Relaxed structures: I4/mmm SrO2(001) on F-43m GaAs(100)

5 cells of SrO2(001) on 4 of GaAs(100), with [2-10] along [01-1]; the film is strained by +1.2% and +1.2% in the plane and −0.4% along its normal. The learned potential PET-MAD placed the film on the substrate, for up to three pairs of terminations. DFT then relaxed up to 6 Å on each side of the interface, with the rest of the substrate held and the rest of the film rigid, and the same atoms of each slab alone.

The strained slab of I4/mmm SrO2(001) alone (60 O and 30 Sr atoms), relaxed in r2SCAN+rVV10:
90
Lattice="0 7.9899 0 -7.9899 0 0 0 0 32" pbc="T T F"
O -1.219 0.161 6.988
O -6.013 1.759 6.988
O -2.817 3.357 6.988
O -7.611 4.955 6.988
O -4.415 6.553 6.988
Sr -3.614 0.961 7.788
Sr -0.418 2.559 7.788
Sr -5.212 4.157 7.788
Sr -2.016 5.755 7.788
Sr -6.81 7.353 7.788
O -1.218 0.163 8.489
O -6.012 1.761 8.489
O -2.816 3.359 8.489
O -7.61 4.957 8.489
O -4.414 6.555 8.489
O -3.624 0.969 10.304
O -0.428 2.567 10.304
O -5.222 4.165 10.304
O -2.026 5.763 10.304
O -6.82 7.361 10.304
Sr -1.218 0.165 11.04
Sr -6.012 1.763 11.041
Sr -2.816 3.361 11.041
Sr -7.609 4.96 11.041
Sr -4.414 6.557 11.04
O -3.606 0.961 11.788
O -0.41 2.559 11.788
O -5.204 4.157 11.788
O -2.008 5.755 11.788
O -6.802 7.353 11.788
O -1.209 0.162 13.598
O -6.003 1.76 13.598
O -2.807 3.358 13.598
O -7.601 4.956 13.598
O -4.405 6.554 13.598
Sr -3.606 0.962 14.347
Sr -0.41 2.56 14.347
Sr -5.204 4.158 14.347
Sr -2.008 5.756 14.347
Sr -6.802 7.354 14.347
O -1.209 0.162 15.096
O -6.003 1.76 15.096
O -2.807 3.358 15.096
O -7.601 4.956 15.096
O -4.405 6.554 15.096
O -3.606 0.961 16.905
O -0.41 2.559 16.905
O -5.204 4.157 16.905
O -2.008 5.755 16.905
O -6.802 7.353 16.905
Sr -1.209 0.163 17.654
Sr -6.003 1.761 17.654
Sr -2.807 3.359 17.654
Sr -7.601 4.957 17.654
Sr -4.405 6.555 17.654
O -3.606 0.961 18.403
O -0.41 2.559 18.403
O -5.204 4.157 18.403
O -2.008 5.755 18.403
O -6.802 7.353 18.403
O -1.209 0.162 20.213
O -6.003 1.76 20.213
O -2.807 3.358 20.213
O -7.601 4.956 20.213
O -4.405 6.554 20.213
Sr -3.616 0.962 20.953
Sr -0.421 2.56 20.953
Sr -5.214 4.158 20.953
Sr -2.018 5.756 20.953
Sr -6.812 7.354 20.953
O -1.224 0.165 21.702
O -6.018 1.763 21.702
O -2.822 3.361 21.702
O -7.616 4.959 21.702
O -4.42 6.557 21.702
O -3.611 0.957 23.523
O -0.415 2.555 23.523
O -5.21 4.153 23.523
O -2.014 5.751 23.523
O -6.808 7.349 23.523
Sr -1.217 0.154 24.233
Sr -6.011 1.752 24.233
Sr -2.815 3.35 24.233
Sr -7.609 4.948 24.233
Sr -4.413 6.546 24.233
O -3.617 0.951 25.03
O -0.421 2.549 25.03
O -5.215 4.146 25.03
O -2.019 5.745 25.03
O -6.813 7.343 25.03

The interface (32 As, 32 Ga, 60 O and 30 Sr atoms), relaxed in r2SCAN+rVV10:
154
Lattice="0 7.9899 0 -7.9899 0 0 0 0 57.6" pbc="T T F"
As -3.993 1.977 6.895
As -7.988 5.972 6.895
Ga -5.493 1.994 8.68
Ga -2.501 1.994 8.686
Ga -6.496 5.989 8.686
Ga -1.498 5.989 8.68
As -5.992 3.991 10.008
As -1.999 3.994 10.006
As -5.993 7.989 10.006
As -1.997 7.986 10.008
Ga 0 0.022 11.439
Ga -3.995 4.017 11.439
Ga -0.001 3.974 11.438
Ga -3.996 7.969 11.438
As -3.995 1.998 12.854
As 0 1.998 12.854
As -3.995 5.992 12.854
As 0 5.992 12.854
Ga -5.992 1.998 14.267
Ga -1.998 1.998 14.267
Ga -5.992 5.992 14.267
Ga -1.998 5.992 14.267
As -5.992 0 15.679
As -1.998 0 15.679
As -5.992 3.995 15.679
As -1.998 3.995 15.679
Ga -3.995 0 17.091
Ga 0 0 17.091
Ga -3.995 3.995 17.091
Ga 0 3.995 17.091
As -3.995 1.998 18.504
As 0 1.998 18.504
As -3.995 5.992 18.504
As 0 5.992 18.504
Ga -5.992 1.998 19.916
Ga -1.998 1.998 19.916
Ga -5.992 5.992 19.916
Ga -1.998 5.992 19.916
As -5.992 0 21.329
As -1.998 0 21.329
As -5.992 3.995 21.329
As -1.998 3.995 21.329
Ga -3.995 0 22.741
Ga 0 0 22.741
Ga -3.995 3.995 22.741
Ga 0 3.995 22.741
As -7.982 2.001 24.171
As -3.988 1.999 24.151
As -7.98 5.992 24.154
As -4.009 5.991 24.167
Ga -5.961 2.008 25.587
Ga -2.011 2.003 25.583
Ga -6.015 5.99 25.61
Ga -1.983 5.989 25.556
As -5.984 0.018 27.039
As -1.969 4.01 27.004
As -2.001 7.977 26.985
As -5.952 3.987 27.062
Ga -0.022 0.519 28.33
Ga -7.975 3.454 28.352
Ga -3.927 4.546 28.38
Ga -3.972 7.474 28.358
As -0.396 1.975 30.113
As -3.762 6.026 30.178
O -4.423 0.42 32.608
O -6.041 3.626 32.627
O -2.788 5.216 32.649
O -7.648 6.845 32.609
O -1.318 2.035 32.654
Sr -6.823 1.233 33.371
Sr -3.652 2.833 33.442
Sr -0.432 4.434 33.428
Sr -5.25 6.031 33.372
Sr -2.04 7.62 33.42
O -4.44 0.448 34.109
O -1.191 2.034 34.147
O -6.03 3.641 34.128
O -2.867 5.218 34.145
O -7.63 6.82 34.111
O -6.828 1.238 35.931
O -3.635 2.826 35.936
O -0.444 4.444 35.935
O -5.237 6.036 35.932
O -2.042 7.632 35.934
Sr -4.437 0.433 36.666
Sr -1.234 2.034 36.676
Sr -6.032 3.634 36.665
Sr -2.838 5.233 36.675
Sr -7.626 6.834 36.664
O -6.827 1.234 37.418
O -3.631 2.832 37.418
O -0.436 4.43 37.418
O -5.229 6.028 37.418
O -2.034 7.626 37.418
O -4.43 0.435 39.227
O -1.234 2.033 39.227
O -6.028 3.631 39.227
O -2.832 5.229 39.227
O -7.626 6.827 39.227
Sr -6.827 1.234 39.976
Sr -3.631 2.832 39.976
Sr -0.435 4.43 39.976
Sr -5.229 6.028 39.976
Sr -2.033 7.626 39.976
O -4.43 0.435 40.725
O -1.234 2.033 40.725
O -6.028 3.631 40.725
O -2.833 5.229 40.725
O -7.626 6.827 40.725
O -6.827 1.234 42.535
O -3.631 2.832 42.535
O -0.435 4.43 42.535
O -5.229 6.028 42.535
O -2.033 7.626 42.535
Sr -4.43 0.435 43.284
Sr -1.234 2.033 43.284
Sr -6.028 3.631 43.284
Sr -2.832 5.229 43.284
Sr -7.626 6.827 43.284
O -6.827 1.234 44.033
O -3.631 2.832 44.033
O -0.436 4.43 44.033
O -5.229 6.028 44.033
O -2.034 7.626 44.033
O -4.43 0.435 45.843
O -1.234 2.033 45.843
O -6.028 3.631 45.843
O -2.832 5.229 45.843
O -7.626 6.827 45.843
Sr -6.838 1.234 46.583
Sr -3.642 2.832 46.583
Sr -0.446 4.43 46.583
Sr -5.24 6.028 46.583
Sr -2.044 7.626 46.583
O -4.446 0.437 47.332
O -1.25 2.035 47.332
O -6.044 3.633 47.332
O -2.848 5.231 47.332
O -7.642 6.829 47.332
O -6.833 1.229 49.152
O -3.637 2.827 49.152
O -0.441 4.425 49.152
O -5.235 6.023 49.152
O -2.039 7.621 49.152
Sr -4.439 0.427 49.863
Sr -1.243 2.025 49.863
Sr -6.037 3.623 49.863
Sr -2.841 5.221 49.863
Sr -7.634 6.819 49.863
O -6.838 1.223 50.659
O -3.642 2.821 50.659
O -0.446 4.419 50.659
O -5.24 6.017 50.659
O -2.044 7.615 50.659
